Relaxed structures: amorphous Hf53La27Zr20 oxide

A learned potential made each cell by melting and quenching, and DFT then relaxed it at 0 K.

A cell of the glass, with its volume free (Hf19La10O67Zr7), relaxed in r2SCAN+rVV10:
103
Lattice="11.2765 0 0 0 11.2765 0 0 0 11.2765" pbc="T T T"
O 8.962 7.309 0.037
O 9.508 4.423 0.056
O 1.259 4.794 0.333
O 2.335 10.681 0.262
O 2.82 6.777 0.453
O 4.762 0.801 0.557
O 7.473 1.902 0.887
La 6.919 10.756 1.011
O 3.604 3.387 1.056
La 2.365 1.34 1.547
Hf 5.446 2.616 1.473
La 5.526 7.199 1.493
O 0.309 2.657 1.625
La 1.969 8.694 1.632
O 10.813 9.35 1.722
Zr 2.623 5.012 1.912
O 7.097 8.827 2.184
O 8.789 0.194 2.333
O 6.758 3.75 2.448
O 4.086 8.763 2.409
O 4.355 5.555 2.666
O 6.175 0.976 2.756
O 9.441 3.455 2.776
La 9.979 5.753 2.879
O 1.356 6.454 2.939
Hf 8.073 2.05 3.01
O 0.869 0.457 3.19
O 1.932 3.605 3.346
Zr 10.284 10.693 3.362
O 7.945 6.488 3.479
Hf 11.201 2.667 3.599
O 4.384 2.652 3.719
O 3.594 11.243 3.717
Hf 7.402 8.34 4.105
O 1.956 8.947 4.125
La 6.144 4.926 4.285
O 5.571 7.417 4.259
O 9.79 1.333 4.384
Hf 4.227 8.932 4.397
O 9.158 9.337 4.359
Hf 5.281 0.909 4.543
O 10.931 4.405 4.514
O 7.001 2.373 4.724
O 5.996 10.011 4.721
Hf 1.432 7.093 4.881
Hf 2.941 3.256 5.033
O 10.723 6.959 5.016
Zr 1.992 11.204 5.047
O 11.217 10.604 5.303
O 1.11 1.979 5.394
O 3.36 7.402 5.806
O 4.34 4.444 5.873
O 3.57 1.545 5.994
O 1.843 5.169 6.032
O 3.49 10.127 5.973
O 7.736 4.991 6.236
O 7.72 7.953 6.231
O 6.034 0.794 6.498
Zr 10.785 1.003 6.547
La 10.129 8.745 6.493
La 10.736 4.91 6.696
O 9.885 2.801 6.764
O 1.025 8.011 6.799
La 7.585 2.74 6.937
Hf 3.489 5.81 7.094
La 6.706 9.956 7.275
O 1.424 10.976 7.264
Hf 2.67 9.018 7.445
O 9.192 11.063 7.406
Hf 7.518 6.426 7.601
O 4.756 8.788 7.66
Hf 4.567 1.343 7.815
O 5.434 5.958 7.967
O 9.511 6.696 8.022
O 5.437 3.044 8.168
O 11.102 1.287 8.536
O 2.981 7.207 8.659
O 6.994 8.003 8.869
O 3.161 4.737 8.977
O 5.502 11.195 8.953
O 7.886 1.765 9.12
O 3.219 1.063 9.224
O 7.88 4.87 9.214
O 0.077 4.871 9.333
O 2.689 9.778 9.268
Hf 1.353 0.17 9.374
Hf 9.419 0.432 9.424
Hf 5.094 7.784 9.358
Hf 5.093 4.531 9.521
O 11.014 10.269 9.862
Zr 9.641 5.964 10.002
Zr 1.732 6.123 10.118
O 0.146 7.414 10.442
Hf 4.112 10.81 10.423
O 5.321 6.199 10.611
O 8.576 10.269 10.613
O 1.294 1.758 10.663
Hf 8.037 3.08 10.653
O 9.769 1.905 10.766
O 6.001 3.48 10.937
O 5.115 9.092 10.916
Hf 0.05 3.214 11.028
Zr 10.085 8.969 11.183

A cell of the glass, with its volume free (Hf19La10O67Zr7), relaxed in r2SCAN+rVV10:
103
Lattice="11.1282 0 0 0 11.1282 0 0 0 11.1282" pbc="T T T"
O 7.457 0.496 0.042
O 0.223 5.66 0.041
Hf 3.927 2.511 0.209
Hf 3.558 10.054 0.203
O 4.556 4.463 0.267
Hf 7.883 9.6 0.444
O 9.83 2.721 0.503
O 4.717 0.783 0.907
O 2.927 8.069 0.917
La 7.627 2.431 1.231
O 9.668 10.286 1.175
Hf 3.789 6.144 1.299
O 5.547 7.189 1.308
O 2.123 10.936 1.335
Zr 7.383 6.263 1.487
La 0.079 0.959 1.627
O 0.377 7.94 1.569
O 8.605 7.945 1.644
O 9.33 5.285 1.698
O 3.168 2.511 2.07
O 1.999 5.395 2.076
O 4.258 9.798 2.205
O 6.975 9.937 2.241
Hf 11.125 5.973 2.255
O 6.808 4.377 2.382
Hf 9.894 8.994 2.787
Zr 4.23 0.672 2.942
La 2.096 9.012 2.987
O 8.902 1.352 3.084
O 6.09 1.632 3.074
Hf 5.648 8.567 3.138
O 4.237 4.931 3.159
O 3.815 7.433 3.321
O 6.962 6.925 3.376
O 0.126 10.45 3.417
Hf 2.295 3.774 3.507
O 1.004 2.02 3.817
O 0.334 4.638 3.779
O 10.541 7.288 3.806
Hf 7.486 0.1 3.866
Zr 5.762 3.581 3.86
O 8.586 9.489 4.31
O 5.568 10.449 4.313
O 2.946 10.948 4.275
O 3.895 2.594 4.551
La 9.915 2.966 4.751
Zr 4.301 6.27 4.922
O 7.362 3.05 4.967
Zr 1.077 0.168 5.123
O 5.552 7.942 5.186
O 2.629 4.822 5.27
La 8.144 7.238 5.342
O 5.365 4.696 5.637
O 9.13 5.211 5.575
O 1.24 9.169 5.555
O 7.602 0.562 5.846
La 0.731 6.5 5.781
La 4.202 9.723 6.231
O 10.892 1.058 6.261
O 3.209 7.108 6.405
Hf 3.781 3.452 6.504
Hf 7.087 2.511 6.858
O 9.126 2.912 6.965
O 2.405 11.077 7.007
O 0.281 4.765 7.112
O 5.119 2.143 7.18
O 9.924 7.174 7.176
Hf 7.801 10.359 7.347
O 2.19 2.738 7.486
O 7.397 8.252 7.494
Zr 9.47 4.897 7.563
O 9.689 9.937 7.726
La 0.826 9.365 7.974
O 5.849 10.376 7.998
O 7.162 4.207 8.054
O 3.941 4.723 8.165
O 7.602 1.109 8.372
O 4.214 8.572 8.372
La 10.009 1.428 8.513
Hf 3.521 6.743 8.457
O 1.49 7 8.537
Hf 2.446 1.13 8.636
Hf 9.106 7.949 8.926
O 0.752 0.405 9.221
O 10.346 3.664 9.215
La 1.455 4.474 9.158
Hf 6.095 8.468 9.169
O 9.159 5.953 9.315
O 5.468 6.52 9.324
O 7.881 9.805 9.444
Zr 5.948 4.564 9.605
O 3.945 0.441 9.745
Hf 6.067 0.491 9.731
O 10.704 8.407 9.925
O 2.167 9.305 10.017
O 5.717 2.51 10.147
O 2.298 2.567 10.245
O 2.867 6.214 10.444
O 7.59 7.701 10.516
O 5.597 9.708 10.71
Hf 1.294 7.625 10.773
Hf 9.627 4.631 10.851
O 7.5 4.676 10.96

A cell of the glass, with its volume free (Hf19La10O67Zr7), relaxed in r2SCAN+rVV10:
103
Lattice="11.1203 0 0 0 11.1203 0 0 0 11.1203" pbc="T T T"
Hf 5.234 0.466 0.011
O 5.482 4.329 0.081
O 1.702 7.229 0.158
O 8.372 3.158 0.324
La 8.607 8.52 0.477
Hf 3.729 3.251 0.644
La 10.841 3.807 0.552
Hf 7.432 5.018 0.758
O 2.226 0.007 0.992
O 9.221 5.992 1.049
Zr 5.19 8.506 1.004
O 6.944 0.865 1.107
Hf 0.273 0.352 1.167
O 4.439 6.545 1.285
O 9.37 10.836 1.449
O 4.386 1.713 1.622
O 3.046 8.651 1.748
O 4.877 10.397 1.725
Hf 2.505 6.537 1.913
O 6.871 8.472 2.003
O 3.18 4.533 2.08
O 0.704 5.62 2.058
O 0.19 2.113 2.19
O 7.085 5.779 2.711
Hf 10.187 6.156 2.944
O 9.438 8.145 2.872
O 0.453 10.375 2.919
O 9.709 4.148 3.041
O 6.663 3.306 3.064
La 6.188 1.079 3.207
La 2.954 10.618 3.164
Zr 9.628 10.175 3.5
Hf 7.355 7.646 3.73
La 4.76 5.017 3.835
O 2.916 6.838 3.85
O 7.518 9.951 3.979
Zr 10.669 2.427 4.067
O 9.235 0.934 4.195
Hf 7.885 4.332 4.225
O 8.777 6.227 4.538
O 1.396 1.139 4.573
O 4.1 2.227 4.641
O 5.689 7.268 4.65
O 0.194 6.829 4.796
O 0.679 3.722 5.101
O 4.862 10.612 5.052
O 9.079 3.224 5.403
O 10.426 9.649 5.391
O 6.441 4.688 5.542
O 6.784 1.178 5.647
Zr 2.365 2.737 5.637
O 3.109 4.751 5.605
Hf 2.135 7.004 5.646
O 7.935 8.267 5.727
Hf 6.678 10.03 5.826
Hf 9.832 7.624 5.937
O 2.048 9.073 5.881
Hf 0.867 10.875 6.076
O 10.74 1.435 6.349
Hf 4.813 1.256 6.352
Hf 8.713 1.394 6.416
O 2.802 0.729 6.754
La 6.443 6.622 6.855
O 3.773 6.96 6.969
O 9.079 5.966 7.135
O 8.185 10.659 7.147
La 10.647 4.013 7.224
O 4.468 2.987 7.362
O 1.425 5.962 7.388
O 5.987 8.849 7.394
O 1.852 3.266 7.621
Zr 3.38 4.895 7.658
O 10.57 7.988 7.723
O 5.53 0.03 7.762
La 3.685 9.323 7.793
O 8.571 2.577 7.965
O 0.66 10.856 8.069
O 5.278 5.328 8.525
Hf 7.116 10.023 8.841
La 6.469 3.192 8.973
O 7.92 8.076 8.996
Hf 9.1 6.448 9.075
O 1.681 8.591 9.061
Hf 10.733 9.485 9.09
La 2.211 1.471 9.224
O 10.788 5.148 9.421
Zr 1.145 6.628 9.41
O 6.935 0.917 9.733
O 7.845 5.079 9.741
O 2.914 5.445 9.66
O 8.988 10.357 9.827
O 3.536 10.62 9.925
O 4.432 2.091 10.121
O 10.38 7.658 10.176
O 4.141 8.068 10.247
Hf 4.824 6.158 10.346
O 6.21 9.704 10.658
O 10.582 1.521 10.767
O 0.397 9.904 10.902
Zr 8.537 1.112 11.039
O 1.92 2.983 10.966
Hf 2.348 9.264 10.997
O 6.599 6.841 11.111

A cell of the glass, with its volume free (Hf19La8O64Zr7), relaxed in r2SCAN+rVV10:
98
Lattice="10.9701 0 0 0 10.9701 0 0 0 10.9701" pbc="T T T"
O 1.004 7.062 0.078
O 5.59 8.582 0.179
O 9.688 5.664 0.444
O 9.793 3.157 0.471
O 6.279 4.183 0.523
O 1.064 4.544 0.617
O 3.439 7.215 0.615
Zr 2.49 2.968 0.719
Hf 10.075 7.622 0.669
La 7.364 9.936 0.974
O 4.001 10.212 1.079
Hf 10.173 1.345 1.432
O 0.449 10.534 1.36
O 8.08 1.205 1.461
O 4.27 2.311 1.601
O 3.339 4.676 1.629
Hf 2.01 6.206 1.72
O 9.169 8.888 1.934
O 0.932 2.349 2.002
Hf 10.388 4.332 2.043
Hf 4.47 8.283 2.021
O 5.702 6.338 2.084
Zr 5.228 4.287 2.265
O 0.495 7.672 2.454
Hf 3.963 0.537 2.583
O 6.28 8.769 2.94
O 9.369 5.835 3.025
Zr 10.849 9.61 3.111
O 9.671 2.892 3.189
O 3.23 7.024 3.185
O 5.77 0.437 3.293
O 0.945 5.173 3.256
O 9.801 0.361 3.354
O 3.855 9.635 3.524
O 6.658 3.912 3.677
La 7.441 6.775 3.72
O 2.879 1.621 3.928
La 7.691 1.724 3.902
Hf 10.819 6.607 4.246
O 4.309 4.676 4.416
O 9.666 8.392 4.498
O 1.048 10.366 4.528
La 0.4 1.733 4.694
Hf 5.621 9.683 4.671
Hf 3.326 6.352 5.113
O 1.424 7.385 5.313
O 7.346 10.723 5.376
Zr 3.852 1.813 5.633
O 5.88 2.198 5.626
O 7.542 5.468 5.66
O 4.296 8.079 5.671
O 6.859 8.246 5.655
Hf 5.96 4.233 5.761
O 10.284 5.659 5.918
O 4.449 10.869 5.916
Hf 8.988 9.612 6.068
O 10.005 0.295 6.415
La 2.27 9.74 6.365
O 2.054 1.38 6.499
O 9.717 2.944 6.478
O 2.197 5.31 6.51
O 4.79 5.731 6.712
O 10.235 8.267 7.139
O 3.851 3.114 7.242
Hf 8.766 4.597 7.163
Hf 0.645 6.599 7.22
Zr 5.753 7.54 7.245
O 6.923 3.83 7.508
La 6.357 0.444 7.636
O 7.99 9.455 7.837
O 1.984 7.979 7.859
Hf 10.077 1.63 8.083
Hf 3.346 4.846 8.135
O 7.29 6.743 8.33
O 0.843 0.3 8.416
O 5.157 9.055 8.378
O 8.192 1.278 8.492
O 9.966 6.034 8.498
O 4.005 0.54 8.597
Zr 2.423 1.809 8.606
Hf 8.943 7.959 8.733
O 0.63 2.974 8.762
O 1.546 5.644 8.93
O 9.147 3.654 8.989
O 4.232 6.412 9.12
O 3.122 3.506 9.732
Hf 2.497 7.426 9.762
Zr 10.747 4.562 9.878
O 10.439 8.847 9.986
O 2.523 9.421 9.988
Hf 4.517 10.138 10.044
O 6.202 0.282 10.221
Hf 0.748 10.505 10.271
O 10.1 0.812 10.384
La 7.591 2.472 10.461
O 2.111 1.185 10.619
La 6.234 6.374 10.598
O 8.21 7.815 10.667

A cell of the glass, with its volume free (Hf18La10O65Zr7), relaxed in r2SCAN+rVV10:
100
Lattice="11.0598 0 0 0 11.0598 0 0 0 11.0598" pbc="T T T"
O 6.967 10.385 0.006
O 9.17 1.001 0.289
Hf 0.782 7.476 0.485
O 7.436 7.681 0.57
O 5.01 8.799 0.562
O 0.389 9.637 0.584
Hf 5.018 10.851 0.944
La 9.037 9.791 1.049
Hf 8.057 2.521 1.121
O 2.223 5.974 1.072
La 1.082 3.838 1.263
O 3.233 2.593 1.617
O 4.739 6.418 1.566
O 10.031 7.035 1.612
O 6.127 1.413 1.7
O 0.925 1.155 1.837
O 3.181 10.744 1.939
O 9.923 3.196 1.963
La 5.075 3.958 2.015
Hf 6.058 7.85 2.28
O 1.781 8.183 2.323
Hf 1.26 10.162 2.305
O 7.244 3.8 2.411
O 5.933 9.913 2.794
O 8.397 1.325 2.906
Zr 3.05 6.596 2.909
O 10.413 10.664 3.096
Zr 2.715 1.517 3.202
Hf 10.432 1.734 3.207
O 7.349 6.51 3.2
O 8.475 8.898 3.249
Hf 9.225 7.112 3.394
O 1.151 3.002 3.586
O 3.567 4.697 3.641
Hf 6.548 0.754 3.661
O 4.512 7.716 3.739
O 4.507 0.923 3.879
O 1.475 5.963 4.115
O 1.8 10.868 4.235
La 8.122 4.065 4.407
O 10.726 8.229 4.536
La 3.88 9.75 4.672
Hf 9.57 9.877 4.804
O 6.468 2.395 4.878
O 9.818 2.514 4.984
O 7.691 10.672 4.984
Zr 2.25 4.063 5.104
O 9.568 6.002 5.13
O 2.482 2.031 5.443
Zr 0.548 6.751 5.725
O 6.383 5.15 5.823
O 10.551 0.158 5.947
O 5.236 10.617 6.284
O 3.895 4.101 6.393
O 0.91 4.843 6.417
O 2.48 7.426 6.435
Zr 1.473 0.704 6.533
Hf 5.762 3.254 6.572
O 8.928 8.851 6.624
O 6.257 7.962 6.727
Hf 6.995 9.849 6.753
O 2.697 10.12 6.773
Hf 9.443 1.809 6.882
La 7.986 6.433 6.949
O 8.023 3.341 6.96
La 4.558 6.279 7.206
O 8.097 0.427 7.487
O 0.257 2.036 7.604
O 0.161 7.373 7.686
O 5.236 1.773 7.853
Hf 2.087 8.56 8.12
Hf 4.277 10.945 8.147
O 2.565 1.028 8.332
O 6.022 4.37 8.358
O 0.612 9.93 8.421
Hf 9.917 8.806 8.502
La 0.555 4.632 8.741
O 3.963 8.997 8.704
O 6.358 10.174 8.69
O 9.104 5.343 8.802
O 9.192 2.187 8.99
O 2.926 5.275 8.979
Zr 7.785 3.73 9.122
O 8.043 7.795 9.078
La 3.837 2.816 9.538
O 5.305 6.845 9.509
Hf 7.775 0.56 9.562
O 9.358 10.371 9.583
La 0.286 0.838 9.966
O 2.095 7.636 10.023
Hf 6.266 8.531 10.005
O 4.411 0.448 10.227
O 1.314 2.95 10.206
O 10.258 7.916 10.264
O 6.934 2.271 10.353
Hf 3.745 6.225 10.593
Zr 8.963 6.344 10.701
O 11.002 5.58 10.835
O 4.476 4.427 10.952
O 8.231 4.436 11.053

A cell of the glass, with its volume free (Hf19La10O67Zr7), relaxed in r2SCAN+rVV10:
103
Lattice="11.1498 0 0 0 11.1498 0 0 0 11.1498" pbc="T T T"
O 7.322 0.46 0.233
O 2.342 10.536 0.156
O 0.241 6.861 0.521
O 8.612 5.512 0.589
O 3.205 8.13 1.04
Hf 0.809 0.342 1.136
O 5.898 5.766 1.132
La 10.196 3.339 1.17
O 1.171 2.261 1.35
O 0.279 9.332 1.381
O 4.531 0.806 1.461
La 3.357 3.105 1.516
Hf 7.49 6.878 1.722
O 7.32 9.137 1.726
Hf 9.471 9.596 1.705
O 9.979 0.449 1.824
Zr 6.407 1.439 1.773
Hf 3.68 10.128 1.759
O 9.349 7.631 2.225
O 8.221 2.476 2.428
Hf 11.137 6.769 2.47
O 5.698 3.132 2.625
O 2.129 11.006 2.715
O 10.929 4.893 2.828
La 4.058 6.634 2.779
O 3.196 4.598 3.221
O 4.777 9.293 3.172
O 8.01 5.396 3.337
O 6.938 0.3 3.373
O 1.645 7.349 3.382
O 6.631 7.408 3.59
Hf 9.134 0.989 3.665
O 9.102 9.964 3.698
O 10.777 2.087 3.836
Hf 7.137 3.709 3.884
Hf 6.63 9.462 3.9
La 1.439 0.765 4.851
O 3.631 1.668 4.937
O 10.027 7.248 4.868
O 8.186 2.362 5.01
Hf 8.03 6.619 5.047
O 3.766 6.847 5.061
La 10.836 4.158 5.181
O 5.887 4.327 5.288
O 0.743 9.445 5.279
Hf 1.816 7.57 5.374
O 7.899 8.692 5.492
O 9.811 0.248 5.559
La 3.373 4.035 5.56
Hf 9.942 9.261 5.551
O 5.669 9.61 5.793
O 1.377 2.74 5.971
O 8.412 4.927 6.049
O 1.466 5.598 5.953
O 3.028 8.992 6.368
La 4.862 0.807 6.527
O 6.507 6.664 6.539
Zr 4.697 7.79 6.636
O 7.222 0.308 6.84
Zr 8.832 1.546 6.773
O 10.255 2.964 7.212
Hf 6.586 4.644 7.245
O 0.939 7.694 7.27
Hf 7.207 9.516 7.333
O 4.928 3.265 7.427
O 9.272 9.174 7.56
O 3.663 6.55 7.798
Zr 1.626 9.523 7.842
O 0.203 10.989 7.751
O 2.896 0.196 7.91
O 7.573 2.943 7.938
Zr 1.553 5.883 8.184
O 2.435 4.025 8.342
O 5.713 8.634 8.373
O 10.71 5.518 8.53
La 1.078 1.997 8.61
O 9.168 1.228 8.822
Hf 9.479 3.841 8.855
O 5.431 0.761 8.964
O 8.084 5.35 9.022
O 5.623 5.091 9.134
O 7.675 10.416 9.164
Hf 9.959 10.492 9.255
Hf 4.139 3.522 9.381
O 2.922 9.136 9.371
O 0.219 8.947 9.505
Hf 7.223 1.488 9.612
Zr 3.774 11.078 9.786
O 2.04 6.773 9.893
La 9.589 7.027 9.964
O 3.111 1.88 10.089
O 10.948 3.366 10.077
La 4.413 7.079 10.054
O 0.019 0.446 10.427
O 8.329 3.122 10.524
O 5.86 2.831 10.69
Zr 6.941 4.689 10.72
O 7.11 7.515 10.784
Hf 6.935 9.521 10.837
O 3.672 4.66 10.94
O 9.133 9.357 10.868
Hf 1.518 8.418 11.004
O 4.975 9.814 11.074
